Relaxed structures: TiSi2 on InGaAs2(110)

The contact is strained to fit the semiconductor's face, in one or more orientations, and the learned potential PET-MAD chose the terminations. DFT then relaxed each cell, with the semiconductor's middle held.

A periodic cell with two interfaces (As48Ga22In24Si63Ti36), relaxed in r2SCAN:
193
Lattice="-8.3083 0 0 -4.1541 -11.8402 0 3.3878 3.5554 38.2785" pbc="T T T"
As -10.385 -10.477 1.038
As -6.231 -10.477 1.038
Ga -8.308 -5.92 1.038
Ga -4.154 -5.92 1.038
As -6.231 -4.557 1.038
As -2.077 -4.557 1.038
Ga -4.154 0 1.038
Ga 0 0 1.038
In -10.385 -8.88 3.116
In -6.231 -8.88 3.116
As -8.308 -7.283 3.116
As -4.154 -7.283 3.116
In -6.231 -2.96 3.116
In -2.077 -2.96 3.116
As -8.308 -1.363 3.116
As -4.154 -1.363 3.116
As -10.385 -10.477 5.193
As -6.231 -10.477 5.193
Ga -8.308 -5.92 5.193
Ga -4.154 -5.92 5.193
As -6.231 -4.557 5.193
As -2.077 -4.557 5.193
Ga -4.154 0 5.193
Ga 0 0 5.193
As -4.158 -7.296 7.243
In -2.075 -2.943 7.243
As -4.16 -1.368 7.224
In -10.393 -8.902 7.311
In -6.229 -8.889 7.281
As -8.31 -7.299 7.333
In -6.224 -2.981 7.277
As -8.292 -1.391 7.253
As -6.233 -10.504 9.336
Ga -4.185 -5.953 9.312
As -2.096 -4.605 9.261
Ga -0.034 -0.084 9.346
Ga -4.199 0.029 9.251
As -10.435 -10.503 9.408
Ga -8.31 -5.857 9.393
As -6.233 -4.54 9.384
As -4.127 -1.448 11.168
In -2.074 -2.988 11.275
As -4.004 -7.174 11.417
In -6.3 -2.954 11.535
In -5.367 -9.372 11.563
In -10.27 -9.047 11.635
As -0.096 -1.22 11.642
As -8.234 -6.457 12.004
Si -6.424 -5.172 13.122
As -6.345 -0.007 13.118
Si -7.014 -10.519 13.269
Si -1.706 -6.101 13.591
Si -2.737 -3.965 13.613
Ti -8.497 -3.876 13.747
Ti -4.349 -1.35 13.688
Ti -8.479 -8.511 13.79
Ti -4.243 -6.167 13.788
Ti -0.243 0.81 13.806
Si -10.606 -9.666 14.492
Si -6.409 -2.649 14.523
Si -6.391 -7.397 14.56
Si -2.257 -0.37 14.72
Si -4.357 -8.591 15.06
Si -0.176 -1.539 15.15
Si -4.39 0.967 15.123
Si -4.405 -3.792 15.152
Si -8.441 -6.202 15.298
Ti -2.259 -7.423 15.804
Ti -6.413 -5.007 15.811
Ti -2.279 -2.649 15.843
Ti -6.447 -0.278 15.793
Ti -6.403 -9.767 15.861
Si -4.309 -6.194 16.537
Si -8.517 -3.856 16.542
Si -8.485 -8.568 16.576
Si -4.366 -1.448 16.586
Si -0.184 0.892 16.591
Si -10.569 -9.762 17.176
Si -6.41 -7.379 17.16
Si -2.258 -5.036 17.153
Si -6.427 -2.654 17.159
Si -2.267 -0.276 17.223
Ti -4.338 -8.578 17.869
Ti -8.501 -6.208 17.93
Ti -4.331 -3.831 17.865
Ti -0.189 -1.472 17.914
Ti -4.336 0.908 17.904
Si -6.413 -9.748 18.623
Si -2.27 -7.402 18.619
Si -6.411 -5.02 18.604
Si -2.264 -2.662 18.626
Si -6.418 -0.279 18.605
Si -4.339 -6.211 19.229
Si -4.338 -1.471 19.24
Si -8.489 -8.573 19.261
Si -8.492 -3.842 19.262
Si -0.188 0.901 19.267
Ti -2.261 -5.031 19.948
Ti -6.416 -2.65 19.945
Ti -10.567 -9.757 19.978
Ti -6.415 -7.388 19.982
Ti -2.263 -0.296 19.971
Si -4.34 -8.579 20.685
Si -8.495 -6.207 20.688
Si -4.336 -3.833 20.657
Si -0.182 -1.469 20.676
Si -4.335 0.891 20.681
Si -6.403 -9.768 21.306
Si -2.266 -7.385 21.326
Si -6.43 -5.011 21.291
Si -2.247 -2.668 21.318
Si -6.418 -0.274 21.315
Ti -8.489 -8.587 22.005
Ti -4.359 -6.197 21.997
Ti -4.328 -1.467 22.009
Ti -0.184 -3.845 22.087
Ti -0.182 0.898 22.066
Si -6.416 -2.632 22.682
Si -6.426 -7.402 22.763
Si -2.268 -5.028 22.756
Si -2.246 -0.313 22.763
Si 1.888 2.092 22.776
Si -4.324 -3.801 23.349
Si -4.345 0.876 23.341
Si -4.355 -8.562 23.411
Si -8.49 -6.234 23.404
Si -0.17 -1.47 23.407
Ti -6.429 -4.993 24.062
Ti -2.224 -2.657 24.146
Ti -6.41 -0.271 24.131
Ti -2.25 2.029 24.087
Ti -2.284 -7.38 24.17
Si -8.547 -8.629 24.638
Si -4.29 -6.124 24.593
Si -4.29 -1.458 24.799
Si -0.144 0.935 24.912
Si -0.211 -3.899 25
Si -6.357 -2.621 25.167
Si -2.198 -0.25 25.32
Si -2.292 -4.99 25.407
Si 1.895 2.107 25.53
Ti -8.431 -6.337 26.105
Ti -4.424 -8.501 26.174
Ti -4.38 -3.815 26.172
Ti -0.16 -1.555 26.199
Ti -4.352 0.83 26.196
Si -6.95 -8.704 26.304
As -5.829 -6.174 26.371
As -2.397 -7.3 26.934
As -6.352 -0.539 26.908
Ti -7.002 -3.914 27.139
Ga -2.771 -1.917 27.112
Ga -8.737 -8.438 27.805
In -2.705 -5.082 28.61
As -0.749 -3.177 28.604
As -0.864 2.39 28.721
As -5.09 -3.806 28.812
In -2.715 0.432 28.76
In -7.499 -5.898 28.91
In 1.093 0.739 29.071
As -4.875 1.849 29.525
As -2.813 -6.763 30.844
Ga -4.828 -8.31 30.93
Ga -4.9 -2.405 30.937
Ga -0.755 -2.347 30.994
As -2.817 -1.015 30.986
As 1.314 -1.028 31.012
As -6.968 -7.017 31.131
Ga -9.12 -8.195 31.179
In -6.998 -5.325 33.086
In -2.843 -5.325 33.086
As -4.921 -3.727 33.086
As -0.766 -3.727 33.086
In -2.843 0.595 33.086
In 1.311 0.595 33.086
As -4.921 2.193 33.086
As -0.766 2.193 33.086
Ga -9.075 -8.285 35.163
Ga -4.92 -8.285 35.163
As -6.998 -6.922 35.163
As -2.843 -6.922 35.163
Ga -4.921 -2.365 35.163
Ga -0.766 -2.365 35.163
As -2.843 -1.002 35.163
As 1.311 -1.002 35.163
In -6.998 -5.325 37.24
In -2.843 -5.325 37.24
As -4.921 -3.727 37.24
As -0.766 -3.727 37.24
In -2.843 0.595 37.24
In 1.311 0.595 37.24
As -4.921 2.193 37.24
As -0.766 2.193 37.24

A periodic cell with two interfaces (As47Ga23In24Si69Ti40), relaxed in r2SCAN:
203
Lattice="-8.3083 0 0 -4.1541 -11.8402 0 2.0071 -5.2865 39.7069" pbc="T T T"
Ga -8.308 -11.84 1.038
Ga -4.154 -11.84 1.038
As -10.385 -10.478 1.038
As -6.231 -10.478 1.038
Ga -8.308 -5.92 1.038
Ga -4.154 -5.92 1.038
As -6.231 -4.557 1.038
As -2.077 -4.557 1.038
In -10.385 -8.88 3.116
In -6.231 -8.88 3.116
As -8.308 -7.283 3.116
As -4.154 -7.283 3.116
In -6.231 -2.96 3.116
In -2.077 -2.96 3.116
As -8.308 -1.363 3.116
As -4.154 -1.363 3.116
Ga -8.308 -11.84 5.193
Ga -4.154 -11.84 5.193
As -10.385 -10.477 5.193
As -6.231 -10.477 5.193
Ga -8.308 -5.92 5.193
Ga -4.154 -5.92 5.193
As -6.231 -4.557 5.193
As -2.077 -4.557 5.193
In -10.389 -8.833 7.242
As -8.308 -7.252 7.249
As -0.009 -1.459 7.179
In -6.231 -8.852 7.27
As -4.161 -7.253 7.281
In -6.217 -3.024 7.335
In -2.106 -3.035 7.342
As -4.157 -1.393 7.252
Ga -4.137 -11.814 9.106
Ga -8.32 -11.803 9.263
As -10.409 -10.452 9.271
As -6.198 -10.482 9.314
Ga -8.304 -5.964 9.373
Ga -4.196 -5.973 9.42
As -6.241 -4.553 9.491
As -2.103 -4.58 9.499
As -4.109 -13.189 11.171
As -8.343 -7.588 11.231
As -8.355 -12.879 11.45
In -2.235 -9.03 11.515
In -6.194 -9.083 11.555
In -2.27 -2.855 11.552
As -4.214 -7.077 11.682
In -6.004 -3.036 11.714
Ga -3.707 -11.303 12.819
As -8.347 -4.518 12.945
Ti -4.047 -4.867 13.485
Ti -8.367 -11.427 13.595
Ti -8.259 -6.822 13.647
Ti 0.015 -2.109 13.595
Ti -4.157 -8.925 13.692
Si -6.283 -10.178 14.21
Si -2.219 -3.215 14.303
Si -10.357 -12.7 14.375
Si -2.027 -7.942 14.443
Si -6.191 -5.654 14.389
Si -6.091 -3.259 14.693
Si -6.277 -12.659 14.775
Si -10.369 -10.3 14.957
Si -2.018 -5.575 14.965
Si -6.232 -7.936 15.082
Ti -4.181 -11.46 15.554
Ti -8.249 -4.362 15.603
Ti -8.308 -13.837 15.66
Ti -8.322 -9.106 15.7
Ti -4.117 -6.766 15.719
Si -4.135 -13.842 16.357
Si -8.304 -11.471 16.394
Si -8.292 -6.73 16.437
Si -4.142 -4.377 16.372
Si -4.135 -9.136 16.465
Si -10.383 -12.656 16.949
Si -6.237 -10.285 16.975
Si -2.054 -7.937 17.02
Si -6.212 -5.568 16.994
Si -2.06 -3.197 16.981
Ti -6.233 -12.67 17.654
Ti -2.064 -5.558 17.745
Ti -6.22 -3.186 17.708
Ti -2.07 -10.3 17.768
Ti -6.223 -7.93 17.769
Si -8.303 -13.838 18.417
Si -4.163 -11.486 18.401
Si 0.02 -4.378 18.411
Si -8.303 -9.112 18.454
Si -4.141 -6.745 18.466
Si -4.147 -13.853 19.067
Si -8.301 -11.484 19.091
Si -4.14 -9.121 19.11
Si -8.3 -6.742 19.122
Si -4.152 -4.368 19.082
Ti -10.385 -12.663 19.777
Ti -6.228 -10.296 19.787
Ti -2.067 -7.931 19.818
Ti -6.214 -5.559 19.795
Ti -2.072 -3.197 19.771
Si -6.224 -12.669 20.48
Si -2.066 -10.302 20.54
Si -6.224 -7.93 20.53
Si -2.075 -5.556 20.528
Si -6.226 -3.187 20.508
Si -8.302 -13.847 21.109
Si -4.157 -11.475 21.123
Si -8.298 -9.113 21.149
Si 0.011 -4.38 21.126
Si -4.149 -6.748 21.153
Ti -4.153 -13.851 21.837
Ti -8.301 -11.482 21.86
Ti -4.146 -9.113 21.884
Ti -8.305 -6.744 21.863
Ti -4.151 -4.373 21.862
Si -10.385 -12.665 22.544
Si -2.072 -3.192 22.538
Si -6.229 -10.293 22.552
Si -2.066 -7.93 22.591
Si -6.227 -5.566 22.557
Si -6.219 -12.662 23.191
Si -2.066 -10.301 23.233
Si -6.224 -7.927 23.225
Si -2.082 -5.558 23.225
Si -6.226 -3.2 23.209
Ti -8.306 -13.845 23.875
Ti -4.146 -11.473 23.934
Ti -8.3 -9.116 23.938
Ti 0 -4.378 23.921
Ti -4.15 -6.748 23.963
Si -4.145 -13.843 24.6
Si -0.003 -6.747 24.632
Si -8.311 -11.489 24.66
Si -4.141 -9.109 24.692
Si -4.154 -4.371 24.684
Si -6.22 -15.04 25.232
Si -2.078 -12.663 25.23
Si -6.214 -10.283 25.229
Si -2.067 -7.947 25.247
Si -6.238 -5.549 25.225
Ti -6.216 -12.65 25.937
Ti -10.419 -15.039 26.034
Ti -6.229 -7.922 25.988
Ti -2.043 -5.582 26.038
Ti -2.068 -10.297 26.102
Si -8.318 -13.872 26.548
Si -8.224 -9.212 26.723
Si -4.155 -11.452 26.778
Si -4.141 -6.732 26.776
Si -0.057 -4.32 26.765
Si -4.185 -13.788 27.214
Si -8.263 -11.606 27.304
Si -4.07 -4.358 27.343
Si -4.236 -9.073 27.437
As 0.033 -6.78 27.405
Ti -6.331 -14.642 27.999
Ti -2.043 -12.832 28
Ti -6.185 -5.644 28.004
Ti -6.233 -10.486 28.089
Ti -2.054 -7.903 28.065
As -10.318 -15.226 28.723
Ga -1.53 -10.342 28.864
Ga -2.037 -5.097 28.91
In -4.305 -14.22 30.105
As -6.259 -12.277 30.087
In -4.351 -8.524 30.134
In -8.387 -13.942 30.303
In -8.302 -8.462 30.257
As -6.297 -6.734 30.36
As -2.247 -12.269 30.501
As -2.205 -6.878 30.566
As -8.401 -15.692 32.339
As -4.19 -15.714 32.342
Ga -6.279 -11.293 32.416
As -4.265 -9.831 32.43
Ga -6.292 -5.329 32.404
As -8.322 -9.862 32.484
Ga -2.146 -5.212 32.475
Ga -2.149 -11.063 32.593
In -8.378 -14.167 34.514
In -4.224 -14.167 34.514
As -6.301 -12.569 34.514
As -2.147 -12.569 34.514
In -4.224 -8.247 34.514
In -0.07 -8.247 34.514
As -6.301 -6.649 34.514
As -2.147 -6.649 34.514
As -8.378 -15.764 36.591
As -4.224 -15.764 36.591
Ga -6.301 -11.207 36.591
Ga -2.147 -11.207 36.591
As -4.224 -9.844 36.591
As -0.07 -9.844 36.591
Ga -6.301 -5.287 36.591
Ga -2.147 -5.287 36.591
In -8.378 -14.167 38.668
In -4.224 -14.167 38.668
As -6.301 -12.569 38.668
As -2.147 -12.569 38.668
In -4.224 -8.247 38.668
In -0.07 -8.247 38.668
As -6.301 -6.649 38.668
As -2.147 -6.649 38.668

A periodic cell with two interfaces (As46Ga20In20Si78Ti40), relaxed in r2SCAN:
204
Lattice="-8.3083 0 0 -4.1541 -11.8402 0 4.0206 0.8936 39.2681" pbc="T T T"
As -10.385 -10.478 1.038
As -6.231 -10.478 1.038
Ga -8.308 -5.92 1.038
Ga -4.154 -5.92 1.038
As -6.231 -4.557 1.038
As -2.077 -4.557 1.038
Ga -4.154 0 1.038
Ga 0 0 1.038
In -10.385 -8.88 3.116
In -6.231 -8.88 3.116
As -8.308 -7.283 3.116
As -4.154 -7.283 3.116
In -6.231 -2.96 3.116
In -2.077 -2.96 3.116
As -8.308 -1.363 3.116
As -4.154 -1.363 3.116
As -10.385 -10.478 5.193
As -6.231 -10.478 5.193
Ga -8.308 -5.92 5.193
Ga -4.154 -5.92 5.193
As -6.231 -4.557 5.193
As -2.077 -4.557 5.193
Ga -4.154 0 5.193
Ga 0 0 5.193
As 0.027 -1.519 7.079
As -8.282 -7.318 7.175
As -4.178 -1.441 7.158
In -10.421 -8.851 7.299
In -6.182 -8.874 7.316
As -4.151 -7.228 7.305
In -2.095 -3.043 7.384
In -6.205 -3.133 7.462
Ga -0.041 0.155 8.801
Ga -8.337 -11.575 8.899
Ga -8.255 -5.878 9.16
As -10.493 -10.383 9.445
As -6.2 -10.438 9.475
Ga -4.014 -6.131 9.581
As -2.001 -4.569 9.601
As -6.187 -4.586 9.846
As -8.382 -8.181 10.635
As -4.482 -1.433 10.7
As 0.016 -1.412 10.689
Si -3.865 -7.135 11.932
Ti -2.19 -9.437 12.09
Si -4.863 -9.432 12.225
Ti -2.263 -4.844 12.235
Ti -6.409 -2.564 12.211
Ti -2.261 -0.1 12.168
Si -7.771 -9.749 12.294
Ti -6.438 -7.138 12.282
Si -5.065 0.137 12.326
Si 0.455 0.207 12.325
Si -9.099 -6.902 12.414
Si -4.879 -4.888 12.387
Si -7.923 -4.769 12.354
Si -3.641 -2.745 12.381
Si -0.867 -2.679 12.382
Si -9.175 -9.469 14.333
Ti -6.37 -9.489 14.349
Ti -2.304 -7.163 14.343
Si -3.652 -0.095 14.346
Si -3.635 -9.541 14.357
Si -7.795 -7.174 14.436
Si -5.009 -7.115 14.386
Ti -6.412 -4.796 14.41
Si -7.793 -2.424 14.379
Si -5.026 -2.405 14.393
Ti -2.252 -2.412 14.436
Ti -6.419 -0.054 14.41
Si -0.863 -0.045 14.35
Si -3.632 -4.834 14.457
Si -0.879 -4.768 14.458
Ti -8.489 -10.705 16.493
Si -5.744 -10.727 16.494
Si -2.924 -10.676 16.516
Si -1.588 -8.362 16.505
Si -7.069 -8.322 16.529
Ti -4.331 -8.342 16.519
Si -5.73 -5.999 16.534
Si -2.908 -5.967 16.546
Si -7.077 -3.573 16.54
Si -5.743 -1.273 16.538
Si -2.922 -1.182 16.542
Ti -0.18 -1.227 16.511
Ti -8.483 -5.971 16.559
Ti -4.332 -3.593 16.55
Si -1.587 -3.616 16.56
Si -9.882 -10.737 18.639
Si -7.082 -10.679 18.632
Ti -4.333 -10.705 18.629
Si -5.733 -8.361 18.648
Ti -8.488 -8.337 18.639
Si -2.929 -8.314 18.643
Si -1.578 -1.266 18.648
Ti -4.329 -5.968 18.653
Si -1.574 -5.992 18.678
Si -7.074 -5.939 18.665
Si -5.738 -3.626 18.668
Si -2.927 -3.576 18.674
Ti -0.177 -3.604 18.664
Ti -4.33 -1.236 18.653
Si 1.223 -1.205 18.653
Si -7.807 -9.553 20.76
Si -5 -9.491 20.759
Ti -2.246 -9.521 20.773
Ti -6.409 -7.152 20.781
Si -3.653 -7.182 20.769
Si -0.846 -7.132 20.779
Si -7.813 -4.814 20.787
Si -5.008 -4.762 20.779
Ti -2.254 -4.783 20.802
Ti -6.406 -2.413 20.796
Si -3.653 -2.441 20.779
Si -0.836 -2.38 20.782
Ti -2.251 -0.05 20.774
Si 0.491 -0.076 20.766
Si -5 -0.018 20.768
Si -3.655 -9.57 22.876
Si -9.136 -9.504 22.908
Ti -6.408 -9.516 22.887
Si -7.822 -7.173 22.915
Ti -2.256 -7.166 22.899
Si -5.002 -7.12 22.882
Ti -6.409 -4.781 22.904
Si -3.681 -4.8 22.925
Si -0.832 -4.768 22.919
Si -4.983 -2.406 22.924
Ti -2.245 -2.434 22.891
Si 0.486 -2.44 22.932
Si -3.647 -0.07 22.905
Si -0.848 -0.032 22.918
Ti 1.906 -0.046 22.889
Si -5.649 -10.632 24.996
Si -1.555 -8.359 25.049
Ti -4.323 -8.327 24.991
Si -5.685 -5.975 25.024
Si -2.924 -5.936 25.017
Si -5.759 -1.276 25.021
Si -3.02 -1.319 24.968
Ti -8.419 -10.714 25.056
Si -2.932 -10.699 25.053
Si -7.104 -8.334 25.054
Ti -0.147 -5.939 25.097
Si -7.058 -3.574 25.06
Si -1.532 -3.589 25.066
Ti -0.237 -1.24 25.085
Ti -4.327 -3.612 25.158
Si -2.287 -0.084 26.769
Si -5.752 -8.169 27.049
Si -2.963 -8.081 27.048
Si -1.523 -10.99 27.051
Si -1.645 -6.001 27.124
Si -6.898 -5.921 27.147
Si 1.228 -1.246 27.07
Ti -8.495 -8.346 27.218
Ti -4.278 -5.85 27.232
Ti -0.129 -3.725 27.174
Ti -4.285 -10.686 27.27
Si -5.878 -3.677 27.306
Ti -4.434 -1.357 27.287
As -2.776 -3.634 27.374
As -6.598 -9.757 28.49
As -2.302 -9.581 28.689
As -0.077 -0.472 29.648
As -0.051 -6.069 29.677
In -2.194 -2.074 29.741
In 2.006 -2.217 29.765
As -4.289 -0.442 29.778
As -4.272 -6.208 29.895
In -6.318 -7.792 30.222
In -2.106 -7.557 30.446
Ga -4.276 -11.059 31.887
As -2.196 -3.615 31.921
Ga -8.423 -10.986 31.973
Ga -4.28 -4.969 32.014
Ga -0.126 -4.996 31.984
As -6.362 -3.643 31.974
As -6.345 -9.645 32.075
As -2.192 -9.634 32.07
In -6.365 -7.987 34.075
In -2.211 -7.987 34.075
As -4.288 -6.389 34.075
As -0.133 -6.389 34.075
In -2.211 -2.066 34.075
In 1.944 -2.066 34.075
As -4.288 -0.469 34.075
As -0.133 -0.469 34.075
Ga -8.442 -10.947 36.152
Ga -4.288 -10.947 36.152
As -6.365 -9.584 36.152
As -2.211 -9.584 36.152
Ga -4.288 -5.027 36.152
Ga -0.133 -5.027 36.152
As -2.211 -3.664 36.152
As 1.944 -3.664 36.152
In -6.365 -7.987 38.23
In -2.211 -7.987 38.23
As -4.288 -6.389 38.23
As -0.133 -6.389 38.23
In -2.211 -2.066 38.23
In 1.944 -2.066 38.23
As -4.288 -0.469 38.23
As -0.133 -0.469 38.23

A periodic cell with two interfaces (As46Ga21In21Si80Ti44), relaxed in r2SCAN:
212
Lattice="-8.3083 0 0 -4.1541 -11.8402 0 -0.1761 -4.7354 41.1229" pbc="T T T"
Ga -8.308 -11.84 1.038
Ga -4.154 -11.84 1.038
As -10.385 -10.477 1.038
As -6.231 -10.477 1.038
Ga -8.308 -5.92 1.038
Ga -4.154 -5.92 1.038
As -6.231 -4.557 1.038
As -2.077 -4.557 1.038
In -10.385 -8.88 3.116
In -6.231 -8.88 3.116
As -8.308 -7.283 3.116
As -4.154 -7.283 3.116
In -6.231 -2.96 3.116
In -2.077 -2.96 3.116
As -8.308 -1.363 3.116
As -4.154 -1.363 3.116
Ga -8.308 -11.84 5.193
Ga -4.154 -11.84 5.193
As -10.385 -10.477 5.193
As -6.231 -10.477 5.193
Ga -8.308 -5.92 5.193
Ga -4.154 -5.92 5.193
As -6.231 -4.557 5.193
As -2.077 -4.557 5.193
As -8.342 -7.402 7.165
As -4.149 -7.344 7.193
In -2.037 -2.932 7.222
As -8.273 -1.345 7.219
As -4.112 -1.349 7.18
In -6.185 -2.952 7.33
In -6.234 -8.985 7.407
In -10.4 -9.048 7.458
Ga -4.125 -11.574 9.098
Ga -8.349 -6.05 9.164
Ga -4.062 -5.928 9.194
Ga -8.178 -11.902 9.297
As -2.038 -4.506 9.363
As -10.276 -10.547 9.694
As -6.228 -10.354 9.678
As -5.86 -4.056 9.841
In -3.738 -2.483 10.559
Ti -6.276 -6.527 10.787
Ti -8.253 -3.813 10.806
As -4.003 -7.841 10.926
As -0.308 -1.315 10.966
As -8.458 -7.975 11.203
Ti -6.205 -9.209 12.622
Ti -10.434 -11.618 12.749
Ti -2.124 -6.899 12.841
Ti -6.189 -4.467 12.848
Si -4.906 -11.568 12.886
Si -7.604 -11.546 12.936
Si -3.464 -9.372 12.908
Si -4.785 -6.647 12.882
Si -9.155 -4.54 12.95
Si -3.405 -4.475 12.937
Si -7.438 -2.2 12.881
Ti -2.078 -2.094 12.904
Si -9.226 -9.39 12.963
Si -7.534 -6.635 12.954
Si -4.862 -1.99 13.019
Si -6.97 -8.057 14.944
Ti -4.184 -12.794 14.998
Si -6.997 -12.74 15.025
Si -11.15 -10.446 15.038
Si -5.55 -10.364 14.999
Si -9.657 -8.046 15.015
Ti -4.163 -8.039 14.985
Si -1.346 -3.308 15.048
Si -9.698 -12.734 15.069
Ti -8.324 -10.392 15.09
Ti -8.327 -5.681 15.087
Si -2.831 -5.67 15.051
Si -5.532 -5.642 15.064
Si -6.966 -3.338 15.071
Ti -4.171 -3.292 15.077
Si -4.907 -9.211 17.144
Si -9.061 -11.579 17.205
Ti -6.26 -11.575 17.177
Si -3.466 -11.602 17.172
Ti -10.404 -9.225 17.164
Si -7.579 -9.205 17.191
Si -9.07 -6.859 17.199
Ti -6.266 -6.859 17.164
Si -3.452 -6.867 17.166
Si -7.611 -4.485 17.204
Si -4.896 -4.481 17.201
Ti -2.099 -4.481 17.188
Ti -6.253 -2.116 17.194
Si -3.436 -2.108 17.191
Si -0.754 -2.101 17.181
Si -11.135 -12.764 19.316
Ti -8.328 -12.769 19.315
Si -5.528 -12.765 19.313
Si -9.684 -10.398 19.318
Si -6.988 -10.401 19.311
Ti -4.183 -10.399 19.307
Ti -8.329 -8.035 19.322
Si -5.52 -8.028 19.305
Si -2.823 -8.044 19.307
Si -6.971 -5.674 19.312
Ti -4.167 -5.673 19.315
Si -1.372 -5.669 19.311
Ti -8.332 -3.294 19.317
Si -5.528 -3.296 19.32
Si -2.824 -3.294 19.315
Si -9.058 -13.949 21.442
Si -7.603 -11.587 21.446
Si -9.052 -9.223 21.447
Ti -6.244 -9.22 21.437
Si -4.895 -6.854 21.445
Ti -2.098 -6.85 21.44
Si -7.603 -6.85 21.438
Si -9.053 -4.483 21.44
Ti -6.255 -4.48 21.44
Si -3.454 -4.477 21.441
Ti -6.258 -13.954 21.451
Si -11.765 -13.948 21.451
Ti -10.414 -11.583 21.456
Si -4.9 -11.582 21.451
Si -3.445 -9.218 21.451
Si -9.687 -12.78 23.572
Si -6.981 -12.769 23.579
Ti -4.173 -12.758 23.585
Ti -8.315 -10.404 23.58
Si -5.505 -10.4 23.576
Si -2.818 -10.387 23.595
Si -9.682 -8.039 23.575
Si -6.986 -8.036 23.556
Ti -4.184 -8.033 23.592
Ti -8.319 -5.666 23.562
Si -5.517 -5.659 23.562
Si -2.81 -5.645 23.577
Si -6.997 -3.292 23.562
Ti -4.183 -3.294 23.573
Si -1.365 -3.319 23.577
Ti -10.451 -13.957 25.715
Si -7.619 -13.956 25.736
Si -4.941 -13.946 25.682
Si -9.037 -11.636 25.692
Ti -6.238 -11.573 25.709
Ti -10.397 -9.206 25.731
Si -7.559 -9.212 25.726
Si -9.04 -6.87 25.685
Ti -6.243 -6.855 25.673
Si -3.447 -6.785 25.69
Si -7.581 -4.516 25.713
Si -4.916 -4.476 25.735
Si -3.455 -11.573 25.767
Si -4.895 -9.205 25.795
Ti -2.102 -4.476 25.756
Si -5.497 -12.855 27.793
Si -9.669 -10.519 27.752
Si -7.187 -10.531 27.816
Si -2.767 -7.88 27.845
Si -5.269 -7.786 27.839
Si -7.185 -5.844 27.788
Ti -8.356 -3.324 27.818
Si -5.451 -3.198 27.783
Si -6.923 -15.019 27.886
Si -11.202 -12.761 27.919
Ti -8.371 -12.801 27.943
Ti -8.379 -8.111 27.881
Si -1.375 -5.784 27.883
Ti -4.06 -5.554 27.922
Ti -4.078 -10.338 27.976
As -6.186 -9.179 29.483
As -6.652 -4.264 29.551
As -10.371 -9.075 29.811
Ga -1.634 -4.42 29.913
Ti -8.394 -15.237 29.992
Ti -10.453 -11.566 29.954
As -8.232 -12.682 30.605
In -5.958 -13.966 31.444
As -4.112 -12.053 31.613
In -6.478 -7.398 31.635
As -4.353 -5.788 31.592
In -10.499 -13.992 31.686
As -8.655 -5.892 31.747
In -2.379 -7.491 31.888
As -6.337 -9.227 33.675
As -6.435 -15.136 33.827
Ga -4.311 -10.801 33.779
As -2.311 -9.293 33.813
Ga -4.323 -4.754 33.842
As -10.58 -15.272 33.936
Ga -8.563 -4.72 33.894
Ga -8.448 -10.335 34.162
In -10.561 -13.616 35.93
In -6.407 -13.616 35.93
As -8.484 -12.018 35.93
As -4.33 -12.018 35.93
In -6.407 -7.695 35.93
In -2.253 -7.695 35.93
As -8.484 -6.098 35.93
As -4.33 -6.098 35.93
As -10.561 -15.213 38.007
As -6.407 -15.213 38.007
Ga -8.484 -10.656 38.007
Ga -4.33 -10.656 38.007
As -6.407 -9.293 38.007
As -2.253 -9.293 38.007
Ga -8.484 -4.735 38.007
Ga -4.33 -4.735 38.007
In -10.561 -13.616 40.084
In -6.407 -13.616 40.084
As -8.484 -12.018 40.084
As -4.33 -12.018 40.084
In -6.407 -7.695 40.084
In -2.253 -7.695 40.084
As -8.484 -6.098 40.084
As -4.33 -6.098 40.084
